Relaxed structures from a DFT study of gaseous ScCl3(NCMe); name: (acetonitrile)trichloroscandium

They can include metastable forms and fragments. An ion may have rearranged or come apart. Learned potentials proposed many of the starting structures.

The neutral form of ScCl3(NCMe) (2 C, 3 Cl, 3 H, 1 N and 1 Sc atoms, singlet), relaxed in ωB97X-D3(BJ):
10
pbc="F F F"
Sc 0.191 1.092 2.215
Cl 0.42 -0.745 3.567
Cl -1.83 2.173 2.271
Cl 2.051 2.401 1.935
C -0.183 -1.039 -2.107
C -0.051 -0.398 -0.809
N 0.049 0.106 0.211
H -1.069 -0.651 -2.61
H -0.281 -2.116 -1.967
H 0.704 -0.824 -2.706

The cation of ScCl3(NCMe) (2 C, 3 Cl, 3 H, 1 N and 1 Sc atoms, charge +1, doublet), relaxed in ωB97X-D3(BJ):
10
pbc="F F F"
Sc 0.187 0.778 2.152
Cl 0.191 -0.835 3.674
Cl -1.009 2.799 2.483
Cl 1.611 2.664 2.34
C -0.206 -1.105 -2.225
C -0.082 -0.508 -0.91
N 0.017 -0.037 0.131
H -1.255 -1.084 -2.527
H 0.147 -2.138 -2.182
H 0.397 -0.534 -2.935

The anion of ScCl3(NCMe) (2 C, 3 Cl, 3 H, 1 N and 1 Sc atoms, charge -1, doublet), relaxed in ωB97X-D3(BJ):
10
pbc="F F F"
Sc 0.31 0.914 1.912
Cl 0.655 -0.481 3.78
Cl -1.323 2.555 2.34
Cl 2.353 1.942 1.314
C -0.305 -0.936 -2.013
C -0.711 -0.912 -0.56
N -0.334 -0.219 0.358
H -1.181 -0.743 -2.636
H 0.065 -1.932 -2.27
H 0.47 -0.188 -2.223

The neutral form of ScCl2(NCMe) (2 C, 2 Cl, 3 H, 1 N and 1 Sc atoms, doublet), relaxed in ωB97X-D3(BJ):
9
pbc="F F F"
Sc 1.139 -0.589 -1.482
Cl 1.794 -2.78 -1.206
Cl 0.412 0.338 -3.463
C -0.993 0.477 1.245
C 0.195 0.346 0.368
N 1.33 0.695 0.171
H -1.27 -0.504 1.631
H -0.777 1.156 2.074
H -1.831 0.861 0.661

The cation of ScCl2(NCMe) (2 C, 2 Cl, 3 H, 1 N and 1 Sc atoms, charge +1, singlet), relaxed in ωB97X-D3(BJ):
9
pbc="F F F"
Sc 0.972 2.46 -0.103
Cl 3.131 2.649 0.366
Cl -0.505 4.044 0.37
C -0.783 -1.986 -0.091
C -0.248 -0.641 -0.136
N 0.176 0.425 -0.171
H -1.84 -1.959 -0.366
H -0.231 -2.614 -0.793
H -0.673 -2.378 0.923

The anion of ScCl2(NCMe) (2 C, 2 Cl, 3 H, 1 N and 1 Sc atoms, charge -1, singlet), relaxed in ωB97X-D3(BJ):
9
pbc="F F F"
Sc 0.382 0.325 0.691
Cl -0.948 1.672 2.1
Cl 1.879 -1.073 1.866
C -0.976 -0.965 -0.43
C 1.93 2.133 -1.574
N 1.396 1.496 -0.752
H -0.423 -1.597 -1.137
H -1.544 -1.625 0.239
H -1.695 -0.366 -1.002
